Relaxed surfaces of Ba3Te2Sc2O12 (Pn-3m)

Miller indices refer to the conventional cell with roughly a = 8.1 Å. A slab's termination, or an adsorbate's site, needn't be the most stable one. Unless it was free, the lattice is the bulk crystal's, which may come from another functional.

A (100) slab (12 Ba, 48 O, 8 Sc and 8 Te atoms), relaxed in r2SCAN with the first 38 atoms held:
76
Lattice="8.1132 0 0 0 8.1132 0 0 0 30.1296" pbc="T T F"
O 4.016 0.04 11.957
Ba 2.028 2.028 12.048
Ba 6.085 2.028 12.048
O 0.04 4.016 11.957
Ba 2.028 6.085 12.048
O 0.04 0.04 12.139
O 4.016 4.016 12.139
O 8.073 1.937 14.036
O 4.097 2.119 14.036
O 2.119 4.097 14.036
O 1.937 8.073 14.036
Te 0 0 14.076
Sc 4.057 0 14.076
O 6.176 0.04 14.116
O 5.994 4.016 14.116
Sc 0 4.057 14.076
Te 4.057 4.057 14.076
O 4.016 5.994 14.116
O 0.04 6.176 14.116
O 4.097 4.097 16.013
O 8.073 8.073 16.013
Ba 6.085 2.028 16.104
Ba 2.028 6.085 16.104
Ba 6.085 6.085 16.104
O 8.073 4.097 16.196
O 4.097 8.073 16.196
Sc 0 0 18.133
Te 4.057 0 18.133
O 5.994 0.04 18.092
O 6.176 4.016 18.092
Te 0 4.057 18.133
Sc 4.057 4.057 18.133
O 0.04 5.994 18.092
O 4.016 6.176 18.092
O 4.097 1.937 18.173
O 8.073 2.119 18.173
O 1.937 4.097 18.173
O 2.119 8.073 18.173
Ba 6.085 2.028 7.986
O 4.259 4.259 7.967
Ba 2.028 6.085 7.986
O 7.911 7.911 7.967
O 8.038 4.132 8.094
Ba 6.085 6.085 8.082
O 4.132 8.038 8.094
Sc 4.065 4.065 9.944
Sc 8.105 8.105 9.944
Te 4.052 0.004 9.996
O 5.986 0.062 10.016
O 4.103 1.943 10.031
O 8.067 2.114 10.031
O 6.184 3.995 10.016
Te 0.004 4.052 9.996
O 1.943 4.103 10.031
O 0.062 5.986 10.016
O 3.995 6.184 10.016
O 2.114 8.067 10.031
O 4.034 0.022 20.108
O 0.022 4.034 20.108
O 0.025 0.025 20.242
Ba 2.028 2.028 20.189
Ba 6.085 2.028 20.197
O 4.032 4.032 20.242
Ba 2.028 6.085 20.197
Te 4.062 4.062 22.129
Sc 8.02 4.15 22.109
Sc 4.15 8.02 22.109
Te 8.107 8.107 22.129
O 1.953 0.005 22.174
O 0.005 1.953 22.174
O 4.052 2.104 22.174
O 2.104 4.052 22.174
O 6.185 0.049 22.287
O 5.985 4.008 22.287
O 4.008 5.985 22.287
O 0.049 6.185 22.287

A (100) slab (12 Ba, 48 O, 8 Sc and 8 Te atoms), relaxed in r2SCAN:
76
Lattice="8.1132 0 0 0 8.1132 0 0 0 32.0264" pbc="T T F"
O 1.817 4.078 7.803
Te 0.002 4.346 7.85
O 0.085 6.256 7.781
O 7.77 1.64 8.04
Sc 7.239 7.966 8.397
O 5.3 7.966 8.977
Ba 2.419 6.175 9.646
Ba 1.971 2.137 9.716
O 4.161 0.278 9.779
O 8.075 4.203 9.764
Ba 5.993 2.337 9.91
O 4.062 4.12 10.063
O 0.205 8.032 10.065
O 0.051 2.044 11.756
O 2.042 0.06 11.864
Sc 0.075 4.214 11.95
O 2.139 4.259 11.855
Te 0.093 0.106 11.956
Sc 4.12 0.162 12.006
O 6.261 0.188 11.974
O 4.117 2.241 11.972
O 6.048 4.132 12.03
Te 4.085 4.184 11.958
O 4.081 6.136 11.973
O 0.087 6.286 12.093
O 0.059 0.146 13.887
O 4.119 4.245 13.895
Ba 6.161 2.161 13.974
Ba 2.102 6.217 13.972
Ba 6.151 6.21 13.974
O 4.167 0.091 14.091
O 0.043 4.19 14.064
Sc 0.07 0.134 16.014
Te 4.133 0.124 16.028
O 6.069 0.166 15.968
O 6.25 4.145 15.954
Te 0.076 4.18 15.998
Sc 4.126 4.19 16.012
O 0.116 6.119 15.95
O 4.087 6.302 15.972
O 2.193 0.088 16.072
O 4.173 2.063 16.076
O 0.031 2.246 16.054
O 2.012 4.222 16.059
O 0.11 4.147 17.935
O 4.1 0.134 17.962
O 0.062 0.188 18.131
Ba 2.094 2.154 18.052
Ba 6.159 2.161 18.055
O 4.116 4.202 18.14
Ba 2.104 6.217 18.052
O 4.143 2.229 19.934
O 1.991 0.075 19.996
Sc 0.063 4.219 20.02
Te 0.028 0.128 20.068
Sc 4.131 0.158 20.076
O 0.025 2.079 20.053
O 2.205 4.245 20.053
Te 4.15 4.162 20.071
O 0.06 6.298 20.054
O 6.195 0.203 20.171
O 6.099 4.116 20.163
O 4.108 6.101 20.27
O 0.005 0.063 21.963
O 4.262 3.975 21.961
Ba 1.936 6.393 22.117
O 0.105 4.334 22.247
O 4.018 0.146 22.262
Ba 6.028 6.193 22.311
Ba 6.475 2.118 22.38
O 1.243 3.91 23.05
Sc 3.182 3.91 23.629
O 3.713 5.697 23.986
O 5.873 0.022 24.224
Te 4.059 0.29 24.177
O 4.142 2.199 24.245

A (310) slab (24 Ba, 96 O, 16 Sc and 16 Te atoms), relaxed in r2SCAN with the first 58 atoms held:
152
Lattice="8.1132 0 0 0 25.6562 0 0 0 26.0625" pbc="T T F"
Ba 2.028 5.131 11.116
Ba 6.085 5.131 11.116
Sc 0 11.545 11.116
Te 4.057 11.545 11.116
O 2.119 11.596 11.142
Ba 2.028 17.959 11.116
Ba 6.085 17.959 11.116
Sc 0 24.373 11.116
Te 4.057 24.373 11.116
O 5.994 24.424 11.142
O 8.073 3.216 11.659
O 0.04 16.045 11.659
O 4.097 3.274 11.832
O 8.073 9.547 11.825
O 4.097 9.72 11.767
O 4.016 16.102 11.832
O 0.04 22.375 11.825
O 4.016 22.548 11.767
O 6.176 7.722 12.348
O 1.937 20.55 12.348
Ba 6.085 1.283 12.399
Te 0 7.697 12.399
Sc 4.057 7.697 12.399
Ba 2.028 14.111 12.399
Te 0 20.525 12.399
Sc 4.057 20.525 12.399
O 1.937 7.671 12.45
O 6.176 20.499 12.45
O 4.016 5.673 13.031
O 0.04 5.846 12.974
O 4.016 12.12 12.967
O 4.097 18.501 13.031
O 8.073 18.674 12.974
O 4.097 24.948 12.967
O 0.04 12.177 13.14
O 8.073 25.005 13.14
Sc 0 3.848 13.682
Te 4.057 3.848 13.682
O 5.994 3.797 13.657
O 2.119 3.899 13.708
Ba 2.028 10.262 13.682
Ba 6.085 10.262 13.682
O 2.119 16.625 13.657
Sc 0 16.677 13.682
Te 4.057 16.677 13.682
O 5.994 16.728 13.708
Ba 2.028 23.091 13.682
Ba 6.085 23.091 13.682
O 0.04 8.348 14.224
O 8.073 21.176 14.224
O 4.097 2.023 14.333
O 4.016 14.852 14.333
O 8.073 1.85 14.391
O 4.016 8.405 14.397
O 0.04 14.679 14.391
O 4.097 21.233 14.397
O 6.176 0.026 14.914
O 1.937 12.854 14.914
O 3.982 20.572 7.382
O 8.057 1.725 8.109
O 0.043 14.563 8.112
O 6.295 6.75 8.403
Te 3.981 6.316 8.481
O 2.038 6.378 8.483
O 6.014 19.112 8.527
Ba 1.865 12.534 8.606
Te 4.064 19.228 8.587
O 2.012 19.263 8.6
Ba 6.251 25.341 8.598
Ba 1.935 0.018 8.678
Sc 0.021 6.226 8.72
Ba 6.172 12.823 8.681
Sc 8.067 19.025 8.731
O 4.103 4.549 9.139
O 7.951 11.136 9.143
O 3.995 17.397 9.06
O 0.186 23.942 9.143
O 8.055 4.371 9.27
O 4.114 11.013 9.279
O 0.014 17.205 9.275
O 4 23.837 9.285
Ba 2.064 21.96 9.679
O 1.945 2.543 9.786
Te 8.078 2.511 9.816
Ba 6.134 9.071 9.767
Te 0.023 15.333 9.821
O 6.158 15.368 9.798
O 6.104 2.515 9.868
O 1.998 15.366 9.864
Sc 3.992 2.575 10.031
Sc 4.114 15.405 10.019
O 4.125 7.031 10.249
O 4.104 0.573 10.346
O 3.994 13.416 10.335
O 4.019 19.855 10.363
O 8.038 0.714 10.517
O 0.08 13.55 10.526
O 0.004 19.887 10.528
O 8.108 7.073 10.559
O 5.982 11.559 11.101
O 2.13 24.356 11.101
Te 0.005 0.007 14.985
Sc 4.043 0.054 14.993
Ba 2.105 6.463 14.998
O 6.178 12.746 14.985
Te 8.102 12.796 14.979
Sc 4.06 12.856 15.029
Ba 6.062 19.31 14.998
O 1.926 25.555 14.977
O 4.016 4.498 15.483
O 4.093 10.829 15.529
O 4.023 23.657 15.49
O 0.068 4.575 15.61
O 8.077 10.935 15.583
O 4.064 17.248 15.55
O 8.072 17.354 15.632
O 0.022 23.75 15.588
Sc 8.072 8.904 16.142
O 2.077 9.008 16.142
Sc 0.046 21.76 16.141
O 6.029 21.788 16.15
O 2.078 21.963 16.238
Te 4.036 9.028 16.313
O 6.027 9.151 16.255
Ba 6.117 15.306 16.307
Te 4.073 21.902 16.279
Ba 2.099 2.553 16.52
Ba 1.983 15.075 16.611
O 0.102 0.567 16.793
O 8.036 13.425 16.768
O 4.05 20.051 16.779
O 3.858 0.617 16.861
Ba 6.022 2.221 16.912
O 3.999 7.232 16.859
O 4.22 13.595 16.859
O 0.055 7.068 17.065
O 8.052 19.807 17.104
Sc 3.874 18.276 17.242
Te 0.01 5.208 17.359
Sc 4.225 5.261 17.361
Te 8.081 17.961 17.401
O 1.93 5.28 17.49
O 6.08 17.958 17.453
O 6.25 5.267 17.591
Ba 5.818 11.66 17.591
O 1.926 17.916 17.609
Ba 2.262 24.481 17.595
O 4.09 9.802 18.003
O 4.007 22.577 17.994
O 4.075 3.487 18.092
O 0.039 3.578 18.228
O 8.043 16.316 18.232

A (210) slab (18 Ba, 72 O, 12 Sc and 12 Te atoms), relaxed in r2SCAN with the first 50 atoms held:
114
Lattice="8.1132 0 0 0 18.1416 0 0 0 26.6756" pbc="T T F"
O 8.073 4.531 11.483
O 6.176 9.089 11.528
O 4.016 13.529 11.519
Sc 0 0 11.582
Te 4.057 0 11.582
O 5.994 0.054 11.601
O 4.097 4.612 11.646
Te 0 9.071 11.582
O 1.937 9.053 11.637
Sc 4.057 9.071 11.582
O 2.119 18.087 11.564
O 0.04 13.611 11.682
O 0.04 7.32 12.413
Ba 6.085 2.721 12.49
O 4.016 7.157 12.494
Ba 2.028 11.792 12.49
Ba 6.085 11.792 12.49
O 4.016 16.427 12.485
O 0.04 16.264 12.566
O 4.097 0.83 13.333
O 0.04 9.973 13.297
O 1.937 14.531 13.342
Sc 0 5.442 13.397
Te 4.057 5.442 13.397
O 5.994 5.388 13.379
O 2.119 5.497 13.415
Te 0 14.513 13.397
Sc 4.057 14.513 13.397
O 8.073 0.912 13.496
O 4.016 10.055 13.46
O 6.176 14.495 13.451
O 8.073 12.763 14.227
O 4.097 3.728 14.299
Ba 2.028 8.164 14.304
O 4.097 12.6 14.308
Ba 2.028 17.235 14.304
Ba 6.085 17.235 14.304
O 8.073 3.565 14.381
O 4.016 6.273 15.147
O 8.073 15.416 15.111
Te 0 1.814 15.211
Sc 4.057 1.814 15.211
O 6.176 1.832 15.157
O 2.119 10.831 15.193
Sc 0 10.885 15.211
Te 4.057 10.885 15.211
O 5.994 10.939 15.229
O 1.937 1.796 15.265
O 0.04 6.354 15.31
O 4.097 15.497 15.274
O 6.115 16.582 7.738
O 6.254 7.508 7.794
O 2.028 7.149 7.93
Te 3.972 7.105 7.905
Te 0.003 16.182 7.856
O 2.244 16.56 7.877
O 8.105 2.588 8.168
Sc 0.001 7.087 8.165
O 4.126 11.699 8.153
Sc 4.183 16.085 8.236
O 4.114 5.446 8.813
Ba 5.949 10.022 8.793
O 0.055 14.586 8.799
Ba 1.989 0.933 8.875
Ba 6.164 0.923 8.864
O 8.043 5.321 8.968
O 4.036 14.375 8.973
O 0.059 17.345 9.403
O 4.114 8.066 9.556
Te 4.036 12.62 9.743
O 6.121 3.535 9.82
O 1.955 3.604 9.75
Te 8.107 3.582 9.765
O 6.049 12.582 9.815
O 4.08 17.344 9.817
O 8.106 8.15 9.864
O 2.076 12.716 9.868
Sc 8.069 12.796 9.902
Sc 3.981 3.7 9.972
O 4.077 1.691 10.531
O 8.073 1.819 10.648
O 8.061 10.779 10.634
Ba 2.003 6.341 10.716
Ba 6.089 6.368 10.741
O 4.111 10.924 10.745
Ba 2.067 15.359 10.666
O 0.007 0.03 15.997
O 0.053 8.973 16.034
O 4.015 9.192 16.149
O 4.045 17.953 16.062
Ba 2.061 4.517 16.376
Ba 5.972 13.522 16.388
Ba 6.059 4.294 16.784
Sc 0.088 16.386 16.833
O 0.076 2.578 16.937
Sc 4.157 7.195 16.85
O 4.099 11.661 16.946
O 3.91 2.626 16.979
O 2.006 7.411 16.957
O 6.081 16.321 17.016
O 2.018 16.46 17.021
Te 0.035 7.307 17.051
O 6.194 7.377 17.07
O 7.97 11.528 17.091
Te 3.929 16.302 17.119
Ba 6.166 9.968 17.837
O 4.036 14.621 17.837
O 0.063 5.637 17.877
O 4.06 5.588 17.887
Ba 1.902 10.295 17.874
Ba 2.327 1.1 18.035
O 6.815 15.548 18.026
O 0.072 8.451 18.571
O 3.957 17.335 18.658

A (211) slab (24 Ba, 96 O, 16 Sc and 16 Te atoms), relaxed in r2SCAN with the first 50 atoms held:
152
Lattice="11.4738 0 0 0 14.0525 0 0 0 29.0573" pbc="T T F"
O 2.926 3.566 12.102
O 8.548 3.566 12.102
O 4.21 5.803 12.844
O 7.264 5.803 12.844
O 4.339 12.934 12.769
O 7.135 12.934 12.769
O 1.398 12.981 12.835
O 10.075 12.981 12.835
O 1.527 5.849 12.91
O 9.947 5.849 12.91
O 0 1.072 13.643
O 5.737 1.165 13.577
Ba 2.868 1.171 13.684
Ba 8.605 1.171 13.684
Te 2.868 4.684 13.684
Te 8.605 4.684 13.684
Ba 2.868 8.197 13.684
Ba 8.605 8.197 13.684
O 5.737 8.297 13.726
Sc 2.868 11.71 13.684
Sc 8.605 11.71 13.684
O 0 8.203 13.792
O 4.21 3.519 14.458
O 7.264 3.519 14.458
O 1.527 3.566 14.524
O 9.947 3.566 14.524
O 4.339 10.44 14.533
O 7.135 10.44 14.533
O 1.398 10.487 14.599
O 10.075 10.487 14.599
Sc 0 2.342 15.34
Sc 5.737 2.342 15.34
O 2.811 5.803 15.266
O 8.662 5.803 15.266
Ba 0 5.855 15.34
Te 0 9.368 15.34
Te 5.737 9.368 15.34
Ba 0 12.881 15.34
O 2.811 12.934 15.415
O 8.662 12.934 15.415
O 1.398 8.25 16.082
O 10.075 8.25 16.082
O 4.339 8.297 16.148
O 7.135 8.297 16.148
O 1.527 1.118 16.156
O 9.947 1.118 16.156
O 4.21 1.165 16.222
O 7.264 1.165 16.222
O 0 10.533 16.889
O 5.737 10.44 16.955
O 0.746 12.58 7.562
O 10.727 12.58 7.562
O 1.326 5.743 7.965
O 10.148 5.743 7.965
Ba 0 0.99 8.185
Ba 0 8.04 8.37
Te 5.737 4.513 8.747
O 2.556 0.898 8.849
O 8.918 0.898 8.849
Te 0 4.738 8.81
O 2.759 8.167 8.929
O 8.715 8.167 8.929
Sc 5.737 11.442 9.014
Sc 0 11.559 9.122
O 1.306 3.466 9.291
O 10.168 3.466 9.291
O 4.32 3.572 9.462
O 7.154 3.572 9.462
O 1.553 10.46 9.626
O 4.233 10.501 9.587
O 7.241 10.501 9.587
O 9.921 10.46 9.626
Sc 2.724 2.219 10.137
Sc 8.75 2.219 10.137
O 5.737 5.781 10.161
Ba 2.813 5.844 10.264
Ba 8.661 5.844 10.264
O 0 5.855 10.349
Ba 2.814 12.953 10.28
Ba 8.66 12.953 10.28
Te 2.842 9.297 10.389
Te 8.632 9.297 10.389
O 5.737 12.861 10.362
O 0 13.061 10.416
O 4.356 1.077 11.27
O 7.117 1.077 11.27
O 1.529 8.196 11.28
O 4.248 8.241 11.26
O 7.226 8.241 11.26
O 9.945 8.196 11.28
O 1.411 1.091 11.352
O 10.063 1.091 11.352
Te 0 0.049 12.036
Te 5.737 0.006 12.016
Ba 5.737 3.456 12.007
Sc 5.737 7.019 12.023
Sc 0 7.062 12.027
O 2.976 10.46 11.969
O 8.497 10.46 11.969
Ba 5.737 10.513 12.104
Sc 2.859 6.975 16.884
Sc 8.615 6.975 16.884
Ba 2.87 10.619 16.891
Ba 8.604 10.619 16.891
Te 2.878 0 16.98
Te 8.596 0 16.98
Ba 2.875 3.544 16.952
Ba 8.599 3.544 16.952
O 0 3.666 17.11
O 5.737 3.529 17.235
O 1.442 5.817 17.814
O 10.032 5.817 17.814
O 1.559 12.902 17.77
O 4.18 12.923 17.818
O 7.293 12.923 17.818
O 9.915 12.902 17.77
O 4.3 5.824 17.958
O 7.174 5.824 17.958
Ba 5.737 8.117 18.532
O 2.918 1.095 18.581
O 8.556 1.095 18.581
Te 0 4.825 18.683
Sc 5.737 11.926 18.739
Ba 5.737 1.141 18.789
Te 5.737 4.733 18.75
O 2.921 8.185 18.795
O 8.553 8.185 18.795
Sc 0 12.027 18.768
O 1.39 3.784 19.511
O 10.084 3.784 19.511
O 4.34 3.632 19.563
O 7.134 3.632 19.563
O 4.299 10.409 19.784
O 7.175 10.409 19.784
O 1.453 10.617 19.804
O 10.021 10.617 19.804
Sc 2.739 2.428 20.06
Sc 8.734 2.428 20.06
O 0 6.009 20.138
Te 2.784 9.445 20.132
Te 8.69 9.445 20.132
O 5.737 5.954 20.196
O 5.737 13.08 20.187
O 0 12.99 20.339
Ba 2.753 5.91 20.406
Ba 8.721 5.91 20.406
Ba 2.663 13.177 20.718
Ba 8.811 13.177 20.718
O 2.838 1.348 21.517
O 8.636 1.348 21.517
O 2.777 8.482 21.652
O 8.696 8.482 21.652
